Relaxed surfaces of CaSn2N2 (R-3m)

Miller indices refer to the conventional cell with roughly a = 3.4 Å, c = 23.4 Å. A slab's termination, or an adsorbate's site, needn't be the most stable one. Unless it was free, the lattice is the bulk crystal's, which may come from another functional.

A (0001) slab (2 Ca, 4 N and 4 Sn atoms), relaxed in r2SCAN+rVV10:
10
Lattice="3.3442 0 0 -1.6721 2.8962 0 0 0 29.9738" pbc="T T F"
Sn 0 0 7.512
N 1.672 0.965 8.753
Ca 0 1.931 10.278
N 0 0 11.803
Sn 1.672 0.965 13.041
Sn 0 1.931 16.933
N 0 0 18.17
Ca 1.672 0.965 19.696
N 0 1.931 21.221
Sn 0 0 22.462
